Relaxed structures from a DFT study of Cl at the Σ9 (114)[1-10] symmetric tilt grain boundary in fcc Ir

They can include metastable forms and reference structures, such as a clean host or a free molecule. Learned potentials proposed many of the starting structures, and made any amorphous part.

A periodic cell (ClIr199), relaxed in r2SCAN with the first 36 atoms held:
200
Lattice="10.8752 0 0 5.4376 11.5349 0 0 0 23.2829" pbc="T T T"
Ir 4.758 9.458 0.509
Ir 7.477 9.458 0.509
Ir 10.196 9.458 0.509
Ir 12.914 9.458 0.509
Ir 3.399 4.571 0.567
Ir 6.117 4.571 0.567
Ir 8.836 4.571 0.567
Ir 11.555 4.571 0.567
Ir 0.68 0.226 0.78
Ir 3.399 0.226 0.78
Ir 6.117 0.226 0.78
Ir 8.836 0.226 0.78
Ir 6.117 7.232 1.702
Ir 8.836 7.232 1.702
Ir 11.555 7.232 1.702
Ir 14.274 7.232 1.702
Ir 2.039 2.496 1.785
Ir 4.758 2.496 1.785
Ir 7.477 2.496 1.785
Ir 10.196 2.496 1.785
Ir 4.758 4.405 21.476
Ir 7.477 4.405 21.476
Ir 10.196 4.405 21.476
Ir 12.914 4.405 21.476
Ir 6.117 8.802 21.663
Ir 8.836 8.802 21.663
Ir 11.555 8.802 21.663
Ir 14.274 8.802 21.663
Ir 2.039 1.825 22.407
Ir 4.758 1.825 22.407
Ir 7.477 1.825 22.407
Ir 10.196 1.825 22.407
Ir 4.758 6.691 22.827
Ir 7.477 6.691 22.827
Ir 10.196 6.691 22.827
Ir 12.914 6.691 22.827
Ir 6.117 9.694 2.72
Ir 8.834 9.696 2.719
Ir 11.547 9.692 2.726
Ir 14.28 9.692 2.726
Ir 4.757 5.185 2.871
Ir 7.477 5.189 2.877
Ir 10.195 5.185 2.874
Ir 12.914 5.186 2.87
Ir 0.677 0.712 3.385
Ir 3.399 0.714 3.384
Ir 6.124 0.715 3.377
Ir 8.833 0.715 3.38
Ir 4.764 7.766 3.963
Ir 7.476 7.775 3.964
Ir 10.188 7.769 3.959
Ir 12.911 7.767 3.965
Ir 3.396 3.269 4.17
Ir 6.12 3.269 4.171
Ir 8.835 3.268 4.172
Ir 11.558 3.269 4.173
Ir 7.475 10.379 4.898
Ir 10.2 10.378 4.877
Ir 12.912 10.373 4.89
Ir 15.628 10.371 4.882
Ir 3.397 5.841 5.19
Ir 6.113 5.827 5.189
Ir 8.839 5.828 5.191
Ir 11.552 5.84 5.188
Ir 2.036 1.357 5.635
Ir 4.762 1.367 5.61
Ir 7.48 1.361 5.616
Ir 10.196 1.361 5.615
Ir 6.122 8.45 6.218
Ir 11.545 8.445 6.213
Ir 14.273 8.443 6.21
Ir 8.831 8.452 6.214
Ir 4.76 3.905 6.443
Ir 10.196 3.896 6.447
Ir 2.038 3.895 6.452
Ir 7.474 3.887 6.455
Ir 8.826 10.977 7.143
Ir 11.536 10.962 7.142
Ir 14.273 10.959 7.136
Ir 6.122 10.977 7.164
Ir 4.76 6.521 7.474
Ir 7.48 6.502 7.47
Ir 10.193 6.512 7.475
Ir 12.909 6.518 7.472
Ir 3.434 2.012 7.828
Ir 6.128 1.949 7.888
Ir 8.838 1.923 7.903
Ir 11.525 1.972 7.856
Ir 7.47 9.041 8.54
Ir 12.9 9.045 8.512
Ir 4.778 9.06 8.522
Ir 10.151 9.061 8.54
Ir 8.839 4.548 8.623
Ir 3.397 4.593 8.629
Ir 6.12 4.572 8.629
Ir 11.56 4.568 8.631
Ir 4.743 0.132 9.429
Ir 7.439 0.079 9.448
Ir 10.172 0.063 9.447
Ir 8.84 7.019 9.748
Ir 3.389 7.12 9.805
Ir 6.094 7.081 9.783
Ir 11.561 7.113 9.801
Ir 2.045 2.72 9.998
Ir 7.477 2.728 10.014
Ir 10.205 2.715 10.008
Ir 4.771 2.755 10.01
Cl 2.36 0.36 10.1
Ir 6.064 9.52 10.849
Ir 11.55 9.664 10.781
Ir 14.256 9.674 10.777
Ir 8.862 9.284 10.996
Ir 8.838 4.832 11.19
Ir 3.405 4.861 11.187
Ir 6.133 4.859 11.191
Ir 11.557 4.85 11.185
Ir 6.121 2.068 12.147
Ir 8.84 2.077 12.15
Ir 7.488 7.089 12.135
Ir 11.554 2.133 12.173
Ir 3.422 2.225 12.201
Ir 4.758 6.983 12.188
Ir 10.193 7.035 12.161
Ir 12.917 6.994 12.189
Ir 7.507 11.27 12.424
Ir 10.2 11.299 12.398
Ir 12.912 11.307 12.393
Ir 15.646 11.306 12.363
Ir 2.037 4.311 13.349
Ir 7.483 4.29 13.344
Ir 10.196 4.305 13.346
Ir 4.774 4.315 13.35
Ir 6.111 9.029 13.525
Ir 11.568 9.047 13.469
Ir 14.275 9.052 13.455
Ir 8.841 9.002 13.612
Ir 2.041 1.824 14.363
Ir 4.765 1.82 14.358
Ir 7.48 1.827 14.361
Ir 10.198 1.821 14.356
Ir 8.836 6.342 14.513
Ir 3.402 6.359 14.509
Ir 6.125 6.357 14.498
Ir 11.556 6.36 14.501
Ir 7.476 10.829 15.03
Ir 10.198 10.827 15.041
Ir 12.916 10.823 15.026
Ir 15.635 10.826 15.029
Ir 3.402 3.757 15.6
Ir 6.121 3.76 15.6
Ir 8.84 3.76 15.6
Ir 11.556 3.759 15.6
Ir 4.761 8.265 15.832
Ir 10.2 8.263 15.847
Ir 12.915 8.262 15.826
Ir 7.476 8.262 15.851
Ir 0.678 1.161 16.541
Ir 3.402 1.159 16.54
Ir 6.126 1.159 16.543
Ir 8.836 1.157 16.538
Ir 4.761 5.691 16.831
Ir 7.479 5.692 16.836
Ir 10.199 5.692 16.835
Ir 12.916 5.692 16.83
Ir 6.117 10.169 17.277
Ir 8.84 10.17 17.284
Ir 11.559 10.167 17.272
Ir 14.276 10.165 17.267
Ir 2.041 3.093 17.856
Ir 4.761 3.093 17.856
Ir 7.479 3.096 17.855
Ir 10.196 3.094 17.856
Ir 6.114 7.633 18.11
Ir 8.838 7.634 18.11
Ir 11.56 7.633 18.11
Ir 14.274 7.633 18.105
Ir 2.041 0.562 18.783
Ir 4.76 0.562 18.783
Ir 7.48 0.562 18.787
Ir 10.197 0.562 18.782
Ir 3.401 5.02 19.119
Ir 6.12 5.019 19.124
Ir 8.837 5.017 19.13
Ir 11.554 5.019 19.123
Ir 4.757 9.575 19.546
Ir 7.476 9.577 19.546
Ir 10.2 9.576 19.548
Ir 12.917 9.575 19.544
Ir 3.398 2.491 20.162
Ir 6.117 2.491 20.162
Ir 8.837 2.49 20.164
Ir 11.555 2.491 20.161
Ir 4.756 6.949 20.285
Ir 12.917 6.945 20.287
Ir 7.476 6.952 20.282
Ir 10.198 6.952 20.283
Ir 6.117 11.437 21.084
Ir 8.837 11.437 21.085
Ir 11.557 11.436 21.084
Ir 14.274 11.436 21.084

A periodic cell (ClIr199), relaxed in r2SCAN with the first 36 atoms held:
200
Lattice="10.8752 0 0 5.4376 11.5349 0 0 0 23.2829" pbc="T T T"
Ir 4.758 9.458 0.509
Ir 7.477 9.458 0.509
Ir 10.196 9.458 0.509
Ir 12.914 9.458 0.509
Ir 3.399 4.571 0.567
Ir 6.117 4.571 0.567
Ir 8.836 4.571 0.567
Ir 11.555 4.571 0.567
Ir 0.68 0.226 0.78
Ir 3.399 0.226 0.78
Ir 6.117 0.226 0.78
Ir 8.836 0.226 0.78
Ir 6.117 7.232 1.702
Ir 8.836 7.232 1.702
Ir 11.555 7.232 1.702
Ir 14.274 7.232 1.702
Ir 2.039 2.496 1.785
Ir 4.758 2.496 1.785
Ir 7.477 2.496 1.785
Ir 10.196 2.496 1.785
Ir 4.758 4.405 21.476
Ir 7.477 4.405 21.476
Ir 10.196 4.405 21.476
Ir 12.914 4.405 21.476
Ir 6.117 8.802 21.663
Ir 8.836 8.802 21.663
Ir 11.555 8.802 21.663
Ir 14.274 8.802 21.663
Ir 2.039 1.825 22.407
Ir 4.758 1.825 22.407
Ir 7.477 1.825 22.407
Ir 10.196 1.825 22.407
Ir 4.758 6.691 22.827
Ir 7.477 6.691 22.827
Ir 10.196 6.691 22.827
Ir 12.914 6.691 22.827
Ir 6.118 9.699 2.716
Ir 8.836 9.698 2.716
Ir 11.556 9.699 2.717
Ir 14.275 9.698 2.716
Ir 4.76 5.196 2.88
Ir 7.476 5.197 2.88
Ir 10.196 5.197 2.882
Ir 12.916 5.197 2.883
Ir 0.679 0.721 3.379
Ir 3.397 0.721 3.378
Ir 6.116 0.72 3.377
Ir 8.836 0.72 3.378
Ir 4.758 7.776 3.959
Ir 7.478 7.777 3.96
Ir 10.196 7.776 3.958
Ir 12.915 7.776 3.958
Ir 3.399 3.279 4.17
Ir 6.119 3.278 4.168
Ir 8.837 3.279 4.169
Ir 11.556 3.278 4.168
Ir 7.477 10.385 4.881
Ir 10.195 10.385 4.881
Ir 12.916 10.385 4.881
Ir 15.634 10.385 4.882
Ir 3.4 5.854 5.204
Ir 6.117 5.856 5.207
Ir 8.836 5.854 5.204
Ir 11.555 5.853 5.203
Ir 2.04 1.377 5.604
Ir 4.759 1.378 5.601
Ir 7.478 1.378 5.602
Ir 10.198 1.377 5.604
Ir 6.118 8.452 6.21
Ir 8.836 8.452 6.209
Ir 11.556 8.452 6.208
Ir 14.276 8.452 6.208
Ir 2.037 3.907 6.446
Ir 4.758 3.907 6.445
Ir 7.476 3.907 6.445
Ir 10.196 3.907 6.446
Ir 6.119 10.979 7.123
Ir 8.834 10.982 7.124
Ir 11.556 10.98 7.118
Ir 14.278 10.982 7.124
Ir 4.76 6.534 7.498
Ir 7.476 6.533 7.498
Ir 10.192 6.532 7.493
Ir 12.919 6.532 7.493
Ir 3.394 1.98 7.868
Ir 6.118 1.971 7.866
Ir 8.841 1.98 7.867
Ir 11.555 1.968 7.877
Ir 4.759 9.06 8.52
Ir 7.477 9.06 8.52
Ir 10.193 9.056 8.507
Ir 12.918 9.056 8.506
Ir 3.403 4.586 8.626
Ir 6.117 4.586 8.627
Ir 8.831 4.587 8.626
Ir 11.555 4.596 8.625
Ir 2.04 0.124 9.406
Ir 4.753 0.13 9.381
Ir 7.486 0.13 9.382
Ir 10.199 0.125 9.406
Ir 11.555 7.106 9.807
Ir 3.399 7.172 9.861
Ir 6.118 7.165 9.857
Ir 8.837 7.171 9.861
Ir 2.043 2.729 9.997
Ir 4.766 2.723 9.996
Ir 7.469 2.724 9.996
Ir 10.192 2.729 9.997
Ir 11.557 9.878 10.746
Ir 6.119 9.772 10.755
Ir 8.848 9.777 10.766
Ir 14.266 9.777 10.766
Ir 3.408 4.817 11.175
Ir 6.118 4.826 11.175
Ir 8.828 4.817 11.174
Ir 11.556 4.761 11.177
Ir 11.555 2.14 12.158
Ir 3.39 2.194 12.166
Ir 6.118 2.16 12.155
Ir 8.845 2.193 12.166
Ir 10.15 6.803 12.215
Ir 12.961 6.804 12.216
Ir 4.764 6.923 12.221
Ir 7.471 6.924 12.222
Ir 7.484 11.349 12.429
Ir 15.629 11.349 12.431
Ir 10.169 11.421 12.419
Ir 12.944 11.42 12.42
Cl 11.556 8.623 12.701
Ir 2.05 4.289 13.362
Ir 4.766 4.321 13.363
Ir 7.471 4.321 13.363
Ir 10.186 4.288 13.362
Ir 6.117 9.015 13.406
Ir 8.766 9.065 13.434
Ir 14.345 9.065 13.435
Ir 2.039 1.815 14.365
Ir 4.761 1.825 14.361
Ir 7.474 1.825 14.36
Ir 10.195 1.814 14.365
Ir 6.118 6.356 14.548
Ir 11.556 6.277 14.615
Ir 3.389 6.362 14.558
Ir 8.847 6.363 14.556
Ir 7.48 10.802 15.025
Ir 10.205 10.815 15.027
Ir 12.908 10.817 15.028
Ir 15.632 10.801 15.025
Ir 11.555 3.732 15.617
Ir 3.403 3.754 15.61
Ir 6.117 3.757 15.611
Ir 8.832 3.753 15.611
Ir 4.754 8.263 15.841
Ir 7.48 8.264 15.841
Ir 10.196 8.265 15.845
Ir 12.914 8.266 15.845
Ir 6.117 1.149 16.537
Ir 0.679 1.151 16.543
Ir 3.396 1.153 16.541
Ir 8.839 1.153 16.542
Ir 4.758 5.685 16.858
Ir 7.477 5.685 16.858
Ir 10.195 5.677 16.864
Ir 12.916 5.677 16.865
Ir 11.556 10.154 17.232
Ir 6.118 10.161 17.265
Ir 8.841 10.163 17.262
Ir 14.271 10.163 17.262
Ir 2.047 3.08 17.858
Ir 4.76 3.088 17.857
Ir 7.475 3.088 17.857
Ir 10.189 3.08 17.858
Ir 6.117 7.631 18.113
Ir 8.828 7.632 18.112
Ir 11.555 7.636 18.101
Ir 14.281 7.632 18.113
Ir 2.039 0.557 18.788
Ir 4.758 0.56 18.784
Ir 7.476 0.559 18.784
Ir 10.196 0.558 18.788
Ir 3.397 5.005 19.144
Ir 6.118 5.008 19.141
Ir 8.838 5.006 19.143
Ir 11.555 5.007 19.142
Ir 4.758 9.578 19.547
Ir 7.477 9.578 19.547
Ir 10.198 9.576 19.545
Ir 12.913 9.576 19.545
Ir 3.399 2.486 20.166
Ir 6.117 2.487 20.164
Ir 8.834 2.486 20.166
Ir 11.554 2.488 20.164
Ir 4.756 6.955 20.279
Ir 7.477 6.955 20.279
Ir 10.194 6.954 20.281
Ir 12.914 6.953 20.281
Ir 6.117 11.437 21.084
Ir 8.836 11.433 21.085
Ir 11.555 11.436 21.08
Ir 14.274 11.433 21.086

A periodic cell (ClIr199), relaxed in r2SCAN with the first 36 atoms held:
200
Lattice="10.8752 0 0 5.4376 11.5349 0 0 0 23.2829" pbc="T T T"
Ir 4.758 9.458 0.509
Ir 7.477 9.458 0.509
Ir 10.196 9.458 0.509
Ir 12.914 9.458 0.509
Ir 3.399 4.571 0.567
Ir 6.117 4.571 0.567
Ir 8.836 4.571 0.567
Ir 11.555 4.571 0.567
Ir 0.68 0.226 0.78
Ir 3.399 0.226 0.78
Ir 6.117 0.226 0.78
Ir 8.836 0.226 0.78
Ir 6.117 7.232 1.702
Ir 8.836 7.232 1.702
Ir 11.555 7.232 1.702
Ir 14.274 7.232 1.702
Ir 2.039 2.496 1.785
Ir 4.758 2.496 1.785
Ir 7.477 2.496 1.785
Ir 10.196 2.496 1.785
Ir 4.758 4.405 21.476
Ir 7.477 4.405 21.476
Ir 10.196 4.405 21.476
Ir 12.914 4.405 21.476
Ir 6.117 8.802 21.663
Ir 8.836 8.802 21.663
Ir 11.555 8.802 21.663
Ir 14.274 8.802 21.663
Ir 2.039 1.825 22.407
Ir 4.758 1.825 22.407
Ir 7.477 1.825 22.407
Ir 10.196 1.825 22.407
Ir 4.758 6.691 22.827
Ir 7.477 6.691 22.827
Ir 10.196 6.691 22.827
Ir 12.914 6.691 22.827
Ir 6.117 9.692 2.718
Ir 8.838 9.691 2.718
Ir 11.56 9.694 2.715
Ir 14.271 9.695 2.715
Ir 4.758 5.19 2.883
Ir 7.478 5.192 2.881
Ir 10.197 5.189 2.883
Ir 12.915 5.188 2.885
Ir 0.682 0.717 3.38
Ir 3.395 0.717 3.38
Ir 6.112 0.718 3.39
Ir 8.841 0.719 3.39
Ir 4.755 7.768 3.958
Ir 7.477 7.775 3.958
Ir 10.199 7.768 3.958
Ir 12.915 7.763 3.96
Ir 3.397 3.272 4.182
Ir 6.118 3.276 4.173
Ir 8.837 3.276 4.173
Ir 11.558 3.271 4.183
Ir 7.478 10.376 4.882
Ir 10.201 10.37 4.877
Ir 12.915 10.377 4.884
Ir 15.63 10.37 4.877
Ir 3.397 5.837 5.206
Ir 6.118 5.843 5.201
Ir 8.837 5.843 5.202
Ir 11.557 5.838 5.206
Ir 2.041 1.367 5.621
Ir 4.768 1.363 5.613
Ir 7.478 1.376 5.597
Ir 10.189 1.363 5.615
Ir 6.107 8.431 6.212
Ir 8.849 8.431 6.212
Ir 11.56 8.44 6.21
Ir 14.27 8.441 6.21
Ir 2.039 3.888 6.499
Ir 4.749 3.894 6.467
Ir 7.477 3.896 6.451
Ir 10.204 3.895 6.468
Ir 6.109 10.971 7.106
Ir 8.847 10.971 7.106
Ir 11.559 10.97 7.124
Ir 14.273 10.971 7.124
Ir 4.757 6.513 7.488
Ir 7.478 6.523 7.477
Ir 10.198 6.512 7.486
Ir 12.915 6.506 7.497
Ir 3.425 1.983 7.877
Ir 6.125 1.957 7.879
Ir 8.829 1.956 7.879
Ir 11.53 1.984 7.88
Ir 4.755 9.05 8.518
Ir 7.477 9.042 8.511
Ir 12.915 9.046 8.515
Ir 10.2 9.051 8.518
Ir 6.122 4.588 8.63
Ir 8.831 4.588 8.63
Ir 3.386 4.567 8.666
Ir 11.569 4.566 8.668
Ir 2.042 0.007 9.315
Ir 4.766 0.108 9.416
Ir 7.48 0.086 9.418
Ir 10.193 0.107 9.417
Ir 3.398 7.142 9.834
Ir 6.117 7.139 9.828
Ir 8.837 7.139 9.828
Ir 11.557 7.143 9.834
Ir 7.477 2.727 10.021
Ir 4.851 2.757 9.999
Ir 10.102 2.756 10
Cl 2.039 1.981 10.441
Ir 6.121 9.713 10.777
Ir 8.837 9.713 10.778
Ir 11.556 9.715 10.767
Ir 14.277 9.714 10.768
Ir 3.408 4.884 11.171
Ir 6.126 4.865 11.182
Ir 8.829 4.866 11.183
Ir 11.547 4.886 11.172
Ir 6.124 2.066 12.16
Ir 8.829 2.066 12.16
Ir 3.497 2.18 12.168
Ir 11.457 2.181 12.167
Ir 12.915 6.949 12.214
Ir 4.762 6.974 12.217
Ir 7.478 6.998 12.208
Ir 10.193 6.975 12.218
Ir 10.194 11.304 12.418
Ir 12.917 11.308 12.418
Ir 15.639 11.304 12.418
Ir 7.479 11.248 12.548
Ir 2.04 4.307 13.32
Ir 4.763 4.325 13.345
Ir 7.478 4.311 13.346
Ir 10.192 4.325 13.344
Ir 6.109 9.03 13.441
Ir 8.847 9.029 13.441
Ir 11.563 9.046 13.442
Ir 14.268 9.044 13.443
Ir 2.039 1.827 14.355
Ir 4.76 1.842 14.36
Ir 7.477 1.845 14.374
Ir 10.194 1.842 14.359
Ir 3.4 6.355 14.528
Ir 6.123 6.358 14.528
Ir 8.832 6.358 14.529
Ir 11.556 6.354 14.53
Ir 10.202 10.826 15.037
Ir 12.915 10.822 15.031
Ir 15.628 10.826 15.038
Ir 7.478 10.818 15.072
Ir 3.396 3.771 15.595
Ir 6.118 3.769 15.607
Ir 8.836 3.769 15.606
Ir 11.558 3.771 15.595
Ir 4.756 8.271 15.826
Ir 7.477 8.271 15.842
Ir 10.199 8.271 15.826
Ir 12.915 8.266 15.824
Ir 0.676 1.164 16.532
Ir 3.403 1.163 16.532
Ir 6.123 1.157 16.544
Ir 8.831 1.157 16.545
Ir 4.758 5.695 16.847
Ir 7.478 5.694 16.846
Ir 10.197 5.695 16.847
Ir 12.915 5.696 16.845
Ir 6.115 10.171 17.274
Ir 8.84 10.171 17.274
Ir 11.556 10.169 17.269
Ir 14.274 10.169 17.27
Ir 2.04 3.098 17.85
Ir 4.757 3.097 17.851
Ir 7.477 3.094 17.855
Ir 10.198 3.096 17.851
Ir 6.116 7.641 18.105
Ir 8.838 7.641 18.105
Ir 11.556 7.64 18.104
Ir 14.272 7.64 18.104
Ir 2.04 0.567 18.784
Ir 4.755 0.565 18.781
Ir 7.477 0.565 18.796
Ir 10.199 0.565 18.78
Ir 3.4 5.015 19.132
Ir 6.118 5.016 19.134
Ir 8.836 5.016 19.134
Ir 11.554 5.015 19.132
Ir 7.477 9.58 19.547
Ir 12.914 9.579 19.547
Ir 4.755 9.581 19.55
Ir 10.198 9.58 19.551
Ir 3.397 2.49 20.161
Ir 6.115 2.492 20.162
Ir 8.837 2.491 20.162
Ir 11.555 2.49 20.161
Ir 4.756 6.955 20.28
Ir 7.476 6.958 20.279
Ir 10.197 6.955 20.279
Ir 12.914 6.955 20.28
Ir 6.118 11.438 21.085
Ir 8.835 11.438 21.085
Ir 11.556 11.437 21.082
Ir 14.274 11.437 21.083

A periodic cell (ClIr199), relaxed in r2SCAN with the first 36 atoms held:
200
Lattice="10.8752 0 0 5.4376 11.5349 0 0 0 23.2829" pbc="T T T"
Ir 4.758 9.458 0.509
Ir 7.477 9.458 0.509
Ir 10.196 9.458 0.509
Ir 12.914 9.458 0.509
Ir 3.399 4.571 0.567
Ir 6.117 4.571 0.567
Ir 8.836 4.571 0.567
Ir 11.555 4.571 0.567
Ir 0.68 0.226 0.78
Ir 3.399 0.226 0.78
Ir 6.117 0.226 0.78
Ir 8.836 0.226 0.78
Ir 6.117 7.232 1.702
Ir 8.836 7.232 1.702
Ir 11.555 7.232 1.702
Ir 14.274 7.232 1.702
Ir 2.039 2.496 1.785
Ir 4.758 2.496 1.785
Ir 7.477 2.496 1.785
Ir 10.196 2.496 1.785
Ir 4.758 4.405 21.476
Ir 7.477 4.405 21.476
Ir 10.196 4.405 21.476
Ir 12.914 4.405 21.476
Ir 6.117 8.802 21.663
Ir 8.836 8.802 21.663
Ir 11.555 8.802 21.663
Ir 14.274 8.802 21.663
Ir 2.039 1.825 22.407
Ir 4.758 1.825 22.407
Ir 7.477 1.825 22.407
Ir 10.196 1.825 22.407
Ir 4.758 6.691 22.827
Ir 7.477 6.691 22.827
Ir 10.196 6.691 22.827
Ir 12.914 6.691 22.827
Ir 6.118 9.686 2.724
Ir 8.837 9.687 2.724
Ir 11.557 9.685 2.726
Ir 14.273 9.685 2.726
Ir 4.759 5.174 2.871
Ir 7.478 5.174 2.87
Ir 10.196 5.175 2.871
Ir 12.915 5.175 2.875
Ir 0.68 0.708 3.388
Ir 3.399 0.708 3.388
Ir 6.118 0.708 3.386
Ir 8.836 0.708 3.386
Ir 4.756 7.754 3.96
Ir 7.477 7.753 3.96
Ir 10.198 7.755 3.96
Ir 12.915 7.755 3.963
Ir 3.402 3.258 4.184
Ir 6.12 3.258 4.183
Ir 8.837 3.258 4.183
Ir 11.556 3.258 4.183
Ir 7.478 10.369 4.889
Ir 10.198 10.371 4.884
Ir 12.916 10.376 4.891
Ir 15.633 10.372 4.884
Ir 3.399 5.813 5.188
Ir 6.118 5.815 5.185
Ir 8.836 5.815 5.185
Ir 11.555 5.813 5.188
Ir 2.041 1.349 5.628
Ir 4.76 1.351 5.63
Ir 7.479 1.355 5.633
Ir 10.197 1.351 5.63
Ir 6.115 8.433 6.201
Ir 8.841 8.432 6.2
Ir 11.559 8.437 6.206
Ir 14.273 8.438 6.206
Ir 2.04 3.866 6.463
Ir 4.759 3.869 6.464
Ir 7.477 3.874 6.464
Ir 10.195 3.869 6.464
Ir 6.115 10.952 7.142
Ir 8.841 10.951 7.141
Ir 11.561 10.956 7.165
Ir 14.271 10.956 7.165
Ir 4.758 6.495 7.453
Ir 7.478 6.503 7.455
Ir 10.198 6.495 7.453
Ir 12.916 6.495 7.456
Ir 3.397 1.915 7.921
Ir 6.112 1.936 7.919
Ir 8.843 1.937 7.918
Ir 11.559 1.915 7.921
Ir 4.764 9.027 8.502
Ir 7.478 9.032 8.499
Ir 10.192 9.026 8.501
Ir 12.916 9.014 8.532
Ir 3.399 4.559 8.636
Ir 6.113 4.578 8.635
Ir 8.842 4.579 8.635
Ir 11.556 4.559 8.636
Ir 4.763 0.036 9.5
Ir 10.196 0.037 9.5
Ir 2.043 0.052 9.473
Ir 12.917 11.527 9.46
Ir 3.405 7.041 9.742
Ir 11.552 7.04 9.743
Ir 6.127 7.079 9.758
Ir 8.829 7.078 9.758
Ir 2.04 2.732 10.024
Ir 4.753 2.735 10.015
Ir 10.202 2.735 10.015
Ir 7.478 2.794 10.012
Ir 11.515 9.484 10.837
Ir 14.32 9.482 10.839
Ir 6.135 9.61 10.787
Ir 8.824 9.607 10.788
Ir 3.397 4.876 11.207
Ir 6.112 4.903 11.206
Ir 8.843 4.902 11.206
Ir 11.559 4.875 11.207
Cl 7.474 0.331 11.809
Ir 4.747 7.132 12.108
Ir 7.479 7.108 12.138
Ir 10.21 7.133 12.107
Ir 12.916 7.199 12.101
Ir 3.4 2.132 12.166
Ir 11.556 2.131 12.165
Ir 6.087 2.27 12.205
Ir 8.868 2.268 12.205
Ir 10.107 11.299 12.391
Ir 15.727 11.298 12.393
Ir 7.48 11.355 12.355
Ir 2.041 4.314 13.352
Ir 4.756 4.311 13.356
Ir 10.201 4.311 13.356
Ir 7.478 4.357 13.373
Ir 6.111 9.078 13.503
Ir 8.846 9.079 13.504
Ir 11.545 9.043 13.563
Ir 14.287 9.044 13.564
Ir 2.04 1.847 14.371
Ir 4.761 1.834 14.371
Ir 10.194 1.834 14.371
Ir 7.477 1.88 14.408
Ir 3.389 6.386 14.476
Ir 6.113 6.401 14.473
Ir 8.843 6.4 14.473
Ir 11.566 6.385 14.476
Ir 7.478 10.854 15.036
Ir 10.214 10.852 15.027
Ir 12.916 10.87 15.049
Ir 15.618 10.852 15.028
Ir 3.398 3.784 15.607
Ir 6.11 3.794 15.615
Ir 8.845 3.794 15.615
Ir 11.557 3.784 15.606
Ir 4.756 8.284 15.839
Ir 7.478 8.289 15.823
Ir 10.199 8.284 15.838
Ir 12.915 8.308 15.822
Ir 0.682 1.178 16.549
Ir 3.398 1.179 16.549
Ir 6.116 1.176 16.55
Ir 8.838 1.176 16.549
Ir 4.756 5.718 16.824
Ir 7.478 5.72 16.824
Ir 10.199 5.718 16.823
Ir 12.916 5.715 16.826
Ir 6.118 10.185 17.27
Ir 8.837 10.185 17.271
Ir 11.557 10.186 17.283
Ir 14.273 10.186 17.284
Ir 2.04 3.111 17.859
Ir 4.756 3.111 17.862
Ir 7.477 3.109 17.863
Ir 10.199 3.111 17.862
Ir 6.119 7.651 18.103
Ir 8.835 7.651 18.103
Ir 11.556 7.652 18.105
Ir 14.273 7.652 18.105
Ir 2.04 0.575 18.787
Ir 4.755 0.576 18.789
Ir 7.478 0.575 18.789
Ir 10.2 0.576 18.789
Ir 3.398 5.034 19.122
Ir 6.117 5.035 19.118
Ir 8.838 5.035 19.117
Ir 11.557 5.034 19.122
Ir 4.756 9.586 19.539
Ir 7.477 9.584 19.545
Ir 10.198 9.587 19.541
Ir 12.915 9.587 19.554
Ir 3.398 2.5 20.166
Ir 6.117 2.499 20.163
Ir 8.836 2.499 20.163
Ir 11.555 2.5 20.166
Ir 4.758 6.96 20.281
Ir 7.477 6.958 20.284
Ir 10.196 6.96 20.281
Ir 12.914 6.961 20.281
Ir 6.118 11.439 21.086
Ir 8.836 11.439 21.086
Ir 11.555 11.44 21.088
Ir 14.274 11.44 21.088
